Relaxed structures from a DFT study of CHCHCHCHCHCHCHCH adsorbed on Cu(111)

They can include metastable forms and reference structures, such as a clean host or a free molecule. Learned potentials proposed many of the starting structures, and made any amorphous part.

A slab (C8Cu64H8), relaxed in rev-vdW-DF2 with the first 32 atoms held:
80
Lattice="10.2041 0 0 -5.102 8.837 0 0 0 22.5" pbc="T T F"
Cu 1.276 0.736 6
Cu 3.826 0.736 6
Cu 6.378 0.736 6
Cu 8.929 0.736 6
Cu 0 2.946 6
Cu 2.551 2.946 6
Cu 5.102 2.946 6
Cu 7.653 2.946 6
Cu -1.276 5.155 6
Cu 1.275 5.155 6
Cu 3.826 5.155 6
Cu 6.378 5.155 6
Cu -2.551 7.364 6
Cu 0 7.364 6
Cu 2.551 7.364 6
Cu 5.102 7.364 6
Cu 0 0 8.083
Cu 2.551 0 8.083
Cu 5.102 0 8.083
Cu 7.653 0 8.083
Cu -1.276 2.209 8.083
Cu 1.275 2.209 8.083
Cu 3.826 2.209 8.083
Cu 6.378 2.209 8.083
Cu -2.551 4.418 8.083
Cu 0 4.418 8.083
Cu 2.551 4.418 8.083
Cu 5.102 4.418 8.083
Cu -3.827 6.628 8.083
Cu -1.276 6.628 8.083
Cu 1.276 6.628 8.083
Cu 3.826 6.628 8.083
Cu -0.051 1.484 10.146
Cu 2.525 1.498 10.111
Cu -1.311 3.702 10.134
Cu 1.223 3.689 10.145
Cu -0.023 5.909 10.117
Cu -3.868 8.098 10.143
Cu -1.31 8.108 10.117
Cu 1.238 8.145 10.149
Cu 5.087 1.503 10.176
Cu 7.61 1.493 10.208
Cu 3.812 3.712 10.172
Cu 6.359 3.704 10.226
Cu -2.599 5.892 10.156
Cu 2.54 5.894 10.151
Cu 5.064 5.888 10.153
Cu 3.8 8.134 10.183
Cu 3.726 0.726 12.141
Cu 1.241 0.743 12.161
Cu -0.029 2.971 12.208
Cu 2.47 2.952 12.16
Cu 5.016 2.952 12.248
Cu -1.299 5.226 12.177
Cu 1.207 5.177 12.177
Cu -2.572 7.413 12.191
Cu -0.068 7.362 12.171
Cu 2.459 7.377 12.165
Cu 5.058 7.385 12.206
Cu 6.282 0.706 12.302
Cu 8.907 0.718 12.302
Cu 7.675 3.049 12.268
Cu 3.722 5.211 12.306
Cu 6.371 5.253 12.309
C 8.757 2.257 13.763
C 5.182 5.805 13.803
H -0.498 2.632 14.206
C 5.629 2.782 14.3
H 5.15 6.817 14.261
C 5.74 1.347 14.379
H 6.546 3.372 14.389
C 4.403 3.471 14.387
C 6.938 0.611 14.474
C 8.282 1.157 14.484
C 4.325 4.918 14.462
H 4.813 0.795 14.577
H 3.507 2.903 14.665
H 1.733 8.42 14.835
H 8.945 0.685 15.226
H 3.59 5.305 15.183

A slab (C8Cu64H8), relaxed in rev-vdW-DF2 with the first 32 atoms held:
80
Lattice="10.2041 0 0 -5.102 8.837 0 0 0 22.5" pbc="T T F"
Cu 1.276 0.736 6
Cu 3.826 0.736 6
Cu 6.378 0.736 6
Cu 8.929 0.736 6
Cu 0 2.946 6
Cu 2.551 2.946 6
Cu 5.102 2.946 6
Cu 7.653 2.946 6
Cu -1.276 5.155 6
Cu 1.275 5.155 6
Cu 3.826 5.155 6
Cu 6.378 5.155 6
Cu -2.551 7.364 6
Cu 0 7.364 6
Cu 2.551 7.364 6
Cu 5.102 7.364 6
Cu 0 0 8.083
Cu 2.551 0 8.083
Cu 5.102 0 8.083
Cu 7.653 0 8.083
Cu -1.276 2.209 8.083
Cu 1.275 2.209 8.083
Cu 3.826 2.209 8.083
Cu 6.378 2.209 8.083
Cu -2.551 4.418 8.083
Cu 0 4.418 8.083
Cu 2.551 4.418 8.083
Cu 5.102 4.418 8.083
Cu -3.827 6.628 8.083
Cu -1.276 6.628 8.083
Cu 1.276 6.628 8.083
Cu 3.826 6.628 8.083
Cu -0.037 1.508 10.145
Cu 2.521 5.909 10.107
Cu 5.096 5.91 10.115
Cu -3.841 8.105 10.12
Cu -1.306 8.117 10.133
Cu 3.809 8.118 10.126
Cu 2.541 1.488 10.183
Cu 5.065 1.501 10.221
Cu 7.594 1.478 10.181
Cu -1.293 3.706 10.152
Cu 1.238 3.687 10.157
Cu 3.795 3.684 10.176
Cu 6.336 3.69 10.164
Cu -2.533 5.882 10.177
Cu -0.045 5.919 10.169
Cu 1.238 8.14 10.155
Cu 1.2 0.696 12.148
Cu 1.283 5.242 12.129
Cu 3.813 5.26 12.122
Cu 8.868 0.717 12.183
Cu -0.083 2.892 12.247
Cu 2.482 2.965 12.229
Cu 7.607 2.966 12.178
Cu 6.351 5.216 12.17
Cu -2.611 7.347 12.189
Cu -0.037 7.391 12.202
Cu 2.527 7.407 12.177
Cu 5.064 7.391 12.205
Cu 3.72 0.692 12.268
Cu 5.075 3.053 12.313
Cu 6.336 0.767 12.358
Cu -1.254 5.178 12.425
C 4.835 0.255 13.839
C -0.924 3.91 13.917
C 1.589 3.682 14.235
H 1.754 4.774 14.168
H -0.136 8.087 14.286
C 2.726 2.861 14.39
C 0.212 3.263 14.425
C 4.067 3.384 14.396
H -1.846 3.537 14.398
C 5.284 2.677 14.511
H 4.15 4.475 14.495
C 5.464 1.237 14.596
H 2.586 1.798 14.614
H 6.125 3.281 14.866
H 0.077 2.393 15.086
H 6.154 0.923 15.396

A slab (C8Cu64H8), relaxed in rev-vdW-DF2 with the first 32 atoms held:
80
Lattice="10.2041 0 0 -5.102 8.837 0 0 0 22.5" pbc="T T F"
Cu 1.276 0.736 6
Cu 3.826 0.736 6
Cu 6.378 0.736 6
Cu 8.929 0.736 6
Cu 0 2.946 6
Cu 2.551 2.946 6
Cu 5.102 2.946 6
Cu 7.653 2.946 6
Cu -1.276 5.155 6
Cu 1.275 5.155 6
Cu 3.826 5.155 6
Cu 6.378 5.155 6
Cu -2.551 7.364 6
Cu 0 7.364 6
Cu 2.551 7.364 6
Cu 5.102 7.364 6
Cu 0 0 8.083
Cu 2.551 0 8.083
Cu 5.102 0 8.083
Cu 7.653 0 8.083
Cu -1.276 2.209 8.083
Cu 1.275 2.209 8.083
Cu 3.826 2.209 8.083
Cu 6.378 2.209 8.083
Cu -2.551 4.418 8.083
Cu 0 4.418 8.083
Cu 2.551 4.418 8.083
Cu 5.102 4.418 8.083
Cu -3.827 6.628 8.083
Cu -1.276 6.628 8.083
Cu 1.276 6.628 8.083
Cu 3.826 6.628 8.083
Cu 2.529 1.488 10.131
Cu 7.629 1.475 10.136
Cu 1.258 3.702 10.136
Cu 3.804 3.702 10.138
Cu -3.857 8.12 10.126
Cu 3.785 8.125 10.145
Cu -0.059 1.481 10.164
Cu 5.094 1.478 10.153
Cu -1.295 3.709 10.164
Cu 6.35 3.713 10.168
Cu -2.57 5.888 10.179
Cu -0.03 5.914 10.163
Cu 2.527 5.935 10.182
Cu 5.098 5.907 10.159
Cu -1.277 8.104 10.154
Cu 1.239 8.102 10.191
Cu -2.604 7.427 12.134
Cu 5.061 7.409 12.14
Cu 1.255 0.788 12.173
Cu 3.788 0.775 12.197
Cu 6.327 0.769 12.22
Cu -0.004 2.949 12.183
Cu 2.532 2.963 12.21
Cu 5.066 2.956 12.201
Cu 7.618 2.963 12.159
Cu 1.261 5.146 12.205
Cu 3.804 5.142 12.187
Cu 8.898 0.833 12.334
Cu -1.266 5.118 12.261
Cu 6.365 5.146 12.326
Cu 2.505 7.378 12.272
Cu -0.064 7.402 12.357
C 2.774 8.829 13.801
C -0.227 6.131 13.854
H -2.79 7.191 14.16
H 5.364 7.96 14.224
H 6.953 0.384 14.274
H 0.693 5.718 14.313
C -2.723 6.092 14.273
C 4.596 7.179 14.348
C -1.382 5.572 14.419
C 3.238 7.664 14.433
C 6.322 5.372 14.64
C 4.997 5.879 14.689
H 6.466 4.337 14.968
H 4.216 5.168 14.983
H -1.285 4.708 15.094
H 2.579 7.134 15.139

A slab (C8Cu64H8), relaxed in rev-vdW-DF2 with the first 32 atoms held:
80
Lattice="10.2041 0 0 -5.102 8.837 0 0 0 22.5" pbc="T T F"
Cu 1.276 0.736 6
Cu 3.826 0.736 6
Cu 6.378 0.736 6
Cu 8.929 0.736 6
Cu 0 2.946 6
Cu 2.551 2.946 6
Cu 5.102 2.946 6
Cu 7.653 2.946 6
Cu -1.276 5.155 6
Cu 1.275 5.155 6
Cu 3.826 5.155 6
Cu 6.378 5.155 6
Cu -2.551 7.364 6
Cu 0 7.364 6
Cu 2.551 7.364 6
Cu 5.102 7.364 6
Cu 0 0 8.083
Cu 2.551 0 8.083
Cu 5.102 0 8.083
Cu 7.653 0 8.083
Cu -1.276 2.209 8.083
Cu 1.275 2.209 8.083
Cu 3.826 2.209 8.083
Cu 6.378 2.209 8.083
Cu -2.551 4.418 8.083
Cu 0 4.418 8.083
Cu 2.551 4.418 8.083
Cu 5.102 4.418 8.083
Cu -3.827 6.628 8.083
Cu -1.276 6.628 8.083
Cu 1.276 6.628 8.083
Cu 3.826 6.628 8.083
Cu -0.021 1.48 10.12
Cu 5.072 1.485 10.119
Cu 7.627 1.491 10.124
Cu 1.248 3.694 10.128
Cu 3.795 3.723 10.147
Cu 6.358 3.716 10.14
Cu -3.826 8.108 10.144
Cu 3.777 8.108 10.15
Cu 2.524 1.509 10.154
Cu -1.301 3.72 10.165
Cu -2.557 5.919 10.165
Cu -0.028 5.888 10.215
Cu 2.505 5.921 10.204
Cu 5.066 5.903 10.177
Cu -1.307 8.101 10.172
Cu 1.249 8.099 10.16
Cu 1.243 0.775 12.186
Cu 3.785 0.786 12.168
Cu 6.332 0.805 12.157
Cu 8.904 0.797 12.169
Cu -0.065 2.918 12.173
Cu 7.595 2.933 12.19
Cu 2.521 2.954 12.215
Cu 5.079 2.962 12.167
Cu 6.351 5.151 12.205
Cu -0.014 7.397 12.213
Cu 5.058 7.451 12.152
Cu -1.35 5.11 12.334
Cu 1.205 5.063 12.263
Cu 3.832 5.201 12.285
Cu -2.613 7.431 12.333
Cu 2.54 7.466 12.298
C 2.473 4.548 13.739
C -2.717 6.124 13.8
H 2.67 3.559 14.209
H 6.503 5.798 14.21
C 0.171 7.271 14.343
C 1.545 7.706 14.367
C -1.659 5.542 14.526
C 3.038 5.571 14.504
C -0.292 5.948 14.532
C 2.775 6.998 14.457
H -0.57 8.07 14.47
H 1.652 8.785 14.536
H 3.597 7.615 14.838
H 0.428 5.204 14.874
H -1.884 4.678 15.169
H 3.764 5.294 15.287
